Relaxed surfaces of Sr3Fe2Se6O18 (R-3c)

Miller indices refer to the conventional cell with roughly a = 8.9 Å, c = 40.2 Å. A slab's termination, or an adsorbate's site, needn't be the most stable one. Unless it was free, the lattice is the bulk crystal's, which may come from another functional.

A (10-14) slab with O2H added as an adsorbate (Fe8HO74Se24Sr12, net moment 3 μB), relaxed in r2SCAN+U with the first 28 atoms held:
119
Lattice="8.8234 0 0 0 16.6171 0 0 0 27.6609" pbc="T T F"
O 3.575 2.079 6.322
O 5.249 10.39 6.321
O 8.012 0.251 6.64
O 0.813 8.56 6.639
Sr 1.789 0.472 7.116
O 8.081 6.504 7.103
Sr 7.034 8.781 7.115
O 0.742 14.812 7.105
Se 0.862 6.94 7.201
Se 7.961 15.248 7.201
Se 3.224 3.325 7.398
Se 5.6 11.634 7.398
Sr 6.205 1.257 8.15
O 1.825 2.734 8.154
Sr 2.618 9.564 8.15
O 6.999 11.043 8.154
O 3.907 0.169 8.624
O 4.513 3.059 8.554
O 4.916 8.477 8.624
O 4.311 11.367 8.554
O 7.511 3.228 8.91
O 1.179 7.354 8.873
O 1.313 11.536 8.91
O 7.643 15.661 8.873
Se 6.926 4.772 9.221
Se 1.898 13.08 9.221
O 7.253 8.039 9.554
O 1.57 16.348 9.554
Se 3.163 0.054 10.132
O 8.288 5.336 10.107
Se 5.658 8.364 10.132
O 0.534 13.643 10.102
O 2.95 4.501 10.427
O 5.867 12.807 10.43
Sr 0.778 3.105 10.51
Fe 4.417 3.119 10.538
O 5.81 4.575 10.543
Fe 0.033 7.213 10.514
Fe 4.404 11.434 10.547
Sr 8.039 11.427 10.517
O 3.01 12.883 10.547
Fe 8.796 15.519 10.531
O 5.78 1.578 10.594
O 3.039 9.885 10.594
O 2.953 1.68 10.666
O 5.869 9.985 10.67
O 8.292 0.824 10.959
Se 3.159 6.113 11.015
O 0.522 9.127 10.968
Se 5.654 14.426 11.007
O 1.557 6.451 11.583
O 7.255 14.762 11.571
Se 6.942 1.394 11.876
Se 1.879 9.707 11.876
O 7.509 2.927 12.191
O 7.746 6.983 12.223
O 1.307 11.238 12.186
O 1.049 15.29 12.231
O 3.895 5.96 12.503
O 4.92 14.284 12.495
O 4.489 3.119 12.559
O 4.329 11.432 12.57
O 1.794 3.469 12.825
O 7.024 11.789 12.84
Sr 6.238 4.981 13.089
Sr 2.582 13.316 13.104
Se 3.102 2.705 13.495
Se 7.496 8.143 13.465
Se 5.71 11.054 13.535
Se 1.273 16.443 13.515
Sr 1.813 5.879 14.176
O 6.199 7.428 14.221
Sr 7.052 14.216 14.167
O 2.589 15.701 14.24
O 0.044 7.793 14.484
O 8.748 16.115 14.505
O 3.344 3.844 14.784
O 8.314 4.914 14.778
O 5.457 12.22 14.791
O 0.509 13.2 14.785
O 3.033 7.999 14.952
O 5.787 16.299 14.969
Se 2.431 9.531 15.289
Se 6.446 1.172 15.354
O 5.984 4.441 15.736
O 2.817 12.795 15.826
O 5.081 1.793 16.231
O 3.805 10.123 16.155
Se 7.587 4.827 16.283
Se 1.191 13.137 16.308
Fe 4.3 3.616 16.429
Fe 8.791 7.866 16.449
Sr 5.106 7.84 16.54
O 1.285 9.307 16.54
Fe 4.544 11.956 16.471
Sr 3.699 16.082 16.507
O 7.577 0.922 16.636
O 1.489 0.747 16.718
O 7.342 6.468 16.748
O 7.512 14.676 16.726
Fe 0 16.103 16.689
O 1.282 6.395 16.79
O 7.322 9.069 16.803
O 1.42 14.798 16.791
O 3.785 5.455 16.936
O 5.033 13.791 16.978
Se 1.301 2.433 17.175
Se 7.512 10.744 17.443
O 2.964 2.743 17.515
O 5.796 11.073 17.587
Se 2.549 6.129 17.985
Se 6.282 14.48 18
O 3.247 7.591 18.232
O 5.575 15.941 18.211
O 0.64 2.38 18.68
O 8.66 15.989 18.814
O 8.012 10.527 18.953
H 8.792 1.236 19.168
O 8.274 0.39 19.546
